Relaxed crystal structures

ErIr3B (Pm-3m), relaxed in r2SCAN:
{"group": "Pm-3m", "cell": {"a": 4.179}, "sites": [["Er", "1a", 0, 0, 0], ["Ir", "3c", 0, 0.5, 0.5], ["B", "1b", 0.5, 0.5, 0.5]]}

CeIr3B (Pm-3m), relaxed in r2SCAN:
{"group": "Pm-3m", "cell": {"a": 4.245}, "sites": [["Ce", "1a", 0, 0, 0], ["Ir", "3c", 0, 0.5, 0.5], ["B", "1b", 0.5, 0.5, 0.5]]}

ScCo3B (Pm-3m), relaxed in r2SCAN:
{"group": "Pm-3m", "cell": {"a": 3.849}, "sites": [["Sc", "1a", 0, 0, 0], ["Co", "3c", 0, 0.5, 0.5], ["B", "1b", 0.5, 0.5, 0.5]]}

YbIr3B (Pm-3m), relaxed in r2SCAN:
{"group": "Pm-3m", "cell": {"a": 4.179}, "sites": [["Yb", "1a", 0, 0, 0], ["Ir", "3c", 0, 0.5, 0.5], ["B", "1b", 0.5, 0.5, 0.5]]}

LaIr3B (P-6m2), relaxed in PBEsol:
{"group": "P-6m2", "cell": {"a": 5.451, "c": 2.962}, "sites": [["La", "1a", 0, 0, 0], ["Ir", "3k", 0.5052, 0.4948, 0.5], ["B", "1c", "1/3", "2/3", 0]]}

LaIr3B (R3m), relaxed in r2SCAN:
{"group": "R3m", "cell": {"a": 5.528, "c": 53.789}, "sites": [["La", "3a", 0, 0, 0.0291], ["La", "3a", 0, 0, 0.0954], ["La", "3a", 0, 0, 0.1607], ["La", "3a", 0, 0, 0.2209], ["La", "3a", 0, 0, 0.2812], ["La", "3a", 0, 0, 0.9673], ["Ir", "9b", 0.5038, 0.4962, -0.0004], ["Ir", "9b", 0.4994, 0.5006, 0.0558], ["Ir", "9b", 0.4998, 0.5002, 0.1358], ["Ir", "9b", 0.5005, 0.4995, 0.1915], ["Ir", "9b", 0.4961, 0.5039, 0.2477], ["Ir", "3a", 0, 0, 0.4287], ["Ir", "3a", 0, 0, 0.7619], ["Ir", "3a", 0, 0, 0.6238], ["B", "3a", 0, 0, 0.3595], ["B", "3a", 0, 0, 0.6939], ["B", "3a", 0, 0, 0.4968], ["B", "3a", 0, 0, 0.8299], ["B", "3a", 0, 0, 0.5537], ["B", "3a", 0, 0, 0.8881]]}

LaIr3B (Cm), relaxed in r2SCAN:
{"group": "Cm", "cell": {"a": 9.564, "b": 5.545, "c": 18.192, "beta": 100.09}, "sites": [["La", "2a", 0, 0, 0], ["La", "2a", 0.0588, 0, 0.1809], ["La", "2a", 0.1194, 0, 0.3613], ["La", "2a", 0.1859, 0, 0.558], ["La", "2a", 0.2524, 0, 0.7565], ["La", "2a", 0.3163, 0, 0.9422], ["Ir", "2a", 0.5357, 0, 0.1002], ["Ir", "2a", 0.5477, 0, 0.558], ["Ir", "2a", 0.5879, 0, 0.2687], ["Ir", "2a", 0.6425, 0, 0.4297], ["Ir", "2a", 0.6606, 0, 0.9725], ["Ir", "2a", 0.7292, 0, 0.6844], ["Ir", "2a", 0.7786, 0, 0.8447], ["Ir", "2a", 0.8219, 0, 0.5575], ["Ir", "4b", 0.0346, 0.2551, 0.8451], ["Ir", "4b", 0.2802, 0.2562, 0.1009], ["Ir", "4b", 0.3389, 0.2492, 0.2697], ["Ir", "4b", 0.3959, 0.25, 0.4402], ["Ir", "4b", 0.4745, 0.251, 0.6719], ["B", "2a", 0.394, 0, 0.1797], ["B", "2a", 0.445, 0, 0.355], ["B", "2a", 0.5809, 0, 0.7613], ["B", "2a", 0.7251, 0, 0.1828], ["B", "2a", 0.7893, 0, 0.3544], ["B", "2a", 0.9254, 0, 0.7645]]}

CeIr3B (Cm), relaxed in r2SCAN:
{"group": "Cm", "cell": {"a": 9.451, "b": 5.469, "c": 18.104, "beta": 99.97}, "sites": [["Ce", "2a", 0, 0, 0], ["Ce", "2a", 0.0589, 0, 0.1807], ["Ce", "2a", 0.1185, 0, 0.3601], ["Ce", "2a", 0.185, 0, 0.5603], ["Ce", "2a", 0.252, 0, 0.7602], ["Ce", "2a", 0.3153, 0, 0.9444], ["Ir", "2a", 0.5339, 0, 0.0976], ["Ir", "2a", 0.544, 0, 0.5598], ["Ir", "2a", 0.5877, 0, 0.2682], ["Ir", "2a", 0.6424, 0, 0.4309], ["Ir", "2a", 0.6637, 0, 0.9737], ["Ir", "2a", 0.7285, 0, 0.6874], ["Ir", "2a", 0.7792, 0, 0.8479], ["Ir", "2a", 0.8253, 0, 0.5596], ["Ir", "4b", 0.0333, 0.2532, 0.8498], ["Ir", "4b", 0.2807, 0.2539, 0.0993], ["Ir", "4b", 0.3381, 0.2495, 0.2684], ["Ir", "4b", 0.3961, 0.2496, 0.4418], ["Ir", "4b", 0.4741, 0.2505, 0.6764], ["B", "2a", 0.3944, 0, 0.1795], ["B", "2a", 0.444, 0, 0.3554], ["B", "2a", 0.5805, 0, 0.7653], ["B", "2a", 0.7238, 0, 0.1813], ["B", "2a", 0.7903, 0, 0.3551], ["B", "2a", 0.9264, 0, 0.767]]}

PrIr3B (Cm), relaxed in PBEsol:
{"group": "Cm", "cell": {"a": 9.455, "b": 5.49, "c": 18.109, "beta": 99.97}, "sites": [["Pr", "2a", 0, 0, 0], ["Pr", "2a", 0.0588, 0, 0.1807], ["Pr", "2a", 0.1191, 0, 0.3611], ["Pr", "2a", 0.1854, 0, 0.558], ["Pr", "2a", 0.2512, 0, 0.7568], ["Pr", "2a", 0.3153, 0, 0.9423], ["Ir", "2a", 0.5345, 0, 0.098], ["Ir", "2a", 0.5451, 0, 0.558], ["Ir", "2a", 0.588, 0, 0.2687], ["Ir", "2a", 0.6423, 0, 0.4301], ["Ir", "2a", 0.6604, 0, 0.9719], ["Ir", "2a", 0.7278, 0, 0.6846], ["Ir", "2a", 0.7786, 0, 0.8453], ["Ir", "2a", 0.824, 0, 0.5578], ["Ir", "4b", 0.0332, 0.2545, 0.8468], ["Ir", "4b", 0.2799, 0.2553, 0.0986], ["Ir", "4b", 0.3384, 0.2493, 0.2688], ["Ir", "4b", 0.3958, 0.25, 0.4415], ["Ir", "4b", 0.4736, 0.2509, 0.6716], ["B", "2a", 0.3942, 0, 0.1793], ["B", "2a", 0.4437, 0, 0.3544], ["B", "2a", 0.5791, 0, 0.7625], ["B", "2a", 0.7243, 0, 0.1814], ["B", "2a", 0.79, 0, 0.3539], ["B", "2a", 0.9264, 0, 0.7641]]}

SmIr3B (Cm), relaxed in PBEsol:
{"group": "Cm", "cell": {"a": 9.369, "b": 5.435, "c": 18.08, "beta": 99.88}, "sites": [["Sm", "2a", 0, 0, 0], ["Sm", "2a", 0.0579, 0, 0.1799], ["Sm", "2a", 0.1181, 0, 0.3599], ["Sm", "2a", 0.1849, 0, 0.5575], ["Sm", "2a", 0.2496, 0, 0.7568], ["Sm", "2a", 0.3149, 0, 0.9418], ["Ir", "2a", 0.5325, 0, 0.0949], ["Ir", "2a", 0.5455, 0, 0.5576], ["Ir", "2a", 0.5875, 0, 0.2679], ["Ir", "2a", 0.6412, 0, 0.4288], ["Ir", "2a", 0.6619, 0, 0.9711], ["Ir", "2a", 0.7263, 0, 0.6855], ["Ir", "2a", 0.7789, 0, 0.8458], ["Ir", "2a", 0.8227, 0, 0.5576], ["Ir", "4b", 0.0317, 0.2532, 0.8485], ["Ir", "4b", 0.2792, 0.254, 0.0964], ["Ir", "4b", 0.3372, 0.2494, 0.267], ["Ir", "4b", 0.395, 0.2499, 0.4416], ["Ir", "4b", 0.4721, 0.2502, 0.6711], ["B", "2a", 0.3952, 0, 0.1784], ["B", "2a", 0.4413, 0, 0.3533], ["B", "2a", 0.577, 0, 0.7635], ["B", "2a", 0.7224, 0, 0.1794], ["B", "2a", 0.7906, 0, 0.3529], ["B", "2a", 0.9275, 0, 0.7632]]}

YIr3B (Cm), relaxed in PBEsol:
{"group": "Cm", "cell": {"a": 9.3, "b": 5.392, "c": 18.074, "beta": 99.85}, "sites": [["Y", "2a", 0, 0, 0], ["Y", "2a", 0.0568, 0, 0.1796], ["Y", "2a", 0.1174, 0, 0.3595], ["Y", "2a", 0.1847, 0, 0.5577], ["Y", "2a", 0.2487, 0, 0.7568], ["Y", "2a", 0.3146, 0, 0.9413], ["Ir", "2a", 0.5297, 0, 0.0922], ["Ir", "2a", 0.5465, 0, 0.5575], ["Ir", "2a", 0.587, 0, 0.2681], ["Ir", "2a", 0.6405, 0, 0.4276], ["Ir", "2a", 0.6639, 0, 0.9706], ["Ir", "2a", 0.7256, 0, 0.6867], ["Ir", "2a", 0.7794, 0, 0.8461], ["Ir", "2a", 0.8216, 0, 0.5577], ["Ir", "4b", 0.031, 0.2522, 0.8499], ["Ir", "4b", 0.2779, 0.2528, 0.0951], ["Ir", "4b", 0.3357, 0.2495, 0.2653], ["Ir", "4b", 0.3948, 0.2496, 0.4424], ["Ir", "4b", 0.4711, 0.2498, 0.671], ["B", "2a", 0.3965, 0, 0.1778], ["B", "2a", 0.4382, 0, 0.3527], ["B", "2a", 0.5752, 0, 0.7643], ["B", "2a", 0.719, 0, 0.178], ["B", "2a", 0.793, 0, 0.3525], ["B", "2a", 0.9293, 0, 0.7628]]}

YIr3B (Cm), no spin, relaxed in r2SCAN:
{"group": "Cm", "cell": {"a": 9.371, "b": 5.428, "c": 18.109, "beta": 99.91}, "sites": [["Y", "2a", 0, 0, 0], ["Y", "2a", 0.0575, 0, 0.1801], ["Y", "2a", 0.1177, 0, 0.3595], ["Y", "2a", 0.1854, 0, 0.5576], ["Y", "2a", 0.2494, 0, 0.7567], ["Y", "2a", 0.3151, 0, 0.9421], ["Ir", "2a", 0.5309, 0, 0.0941], ["Ir", "2a", 0.5475, 0, 0.5575], ["Ir", "2a", 0.5868, 0, 0.2672], ["Ir", "2a", 0.6409, 0, 0.4277], ["Ir", "2a", 0.663, 0, 0.971], ["Ir", "2a", 0.7263, 0, 0.6867], ["Ir", "2a", 0.7799, 0, 0.8464], ["Ir", "2a", 0.8211, 0, 0.5576], ["Ir", "4b", 0.0317, 0.2527, 0.849], ["Ir", "4b", 0.2783, 0.2536, 0.0963], ["Ir", "4b", 0.3365, 0.2494, 0.2666], ["Ir", "4b", 0.3947, 0.2498, 0.4411], ["Ir", "4b", 0.472, 0.25, 0.6712], ["B", "2a", 0.3952, 0, 0.1779], ["B", "2a", 0.4411, 0, 0.353], ["B", "2a", 0.5775, 0, 0.7641], ["B", "2a", 0.7211, 0, 0.1789], ["B", "2a", 0.7903, 0, 0.3525], ["B", "2a", 0.9278, 0, 0.7631]]}

YIr3B (Pc), relaxed in r2SCAN:
{"group": "Pc", "cell": {"a": 18.209, "b": 5.401, "c": 9.332, "beta": 99.82}, "sites": [["Y", "2a", 0, 0.1891, 0], ["Y", "2a", 0.1985, 0.2433, 0.0659], ["Y", "2a", 0.378, 0.256, 0.1261], ["Y", "2a", 0.5574, 0.2476, 0.1841], ["Y", "2a", 0.6169, 0.2513, 0.8689], ["Y", "2a", 0.8015, 0.2441, 0.9346], ["Ir", "2a", 0.0003, 0.3225, 0.6546], ["Ir", "2a", 0.0006, 0.3253, 0.3465], ["Ir", "2a", 0.105, 0.0004, 0.2848], ["Ir", "2a", 0.1268, 0.2434, 0.5421], ["Ir", "2a", 0.1286, 0.4995, 0.2929], ["Ir", "2a", 0.2885, 0.2445, 0.5964], ["Ir", "2a", 0.2903, 0.4999, 0.8469], ["Ir", "2a", 0.2972, 0.0009, 0.8494], ["Ir", "2a", 0.4619, 0.4946, 0.4054], ["Ir", "2a", 0.4627, 0.0012, 0.4046], ["Ir", "2a", 0.4652, 0.2485, 0.6531], ["Ir", "2a", 0.5876, 0.268, 0.5215], ["Ir", "2a", 0.7052, 0.0042, 0.1521], ["Ir", "2a", 0.7125, 0.2442, 0.4072], ["Ir", "2a", 0.712, 0.4949, 0.6532], ["Ir", "2a", 0.8733, 0.4969, 0.7091], ["Ir", "2a", 0.8769, 0.243, 0.4595], ["Ir", "2a", 0.8938, 0.0015, 0.2147], ["B", "2a", 0.2044, 0.2231, 0.7449], ["B", "2a", 0.2051, 0.2225, 0.3912], ["B", "2a", 0.3795, 0.2564, 0.4648], ["B", "2a", 0.3803, 0.2578, 0.7883], ["B", "2a", 0.7946, 0.2243, 0.6056], ["B", "2a", 0.795, 0.2359, 0.2598]]}
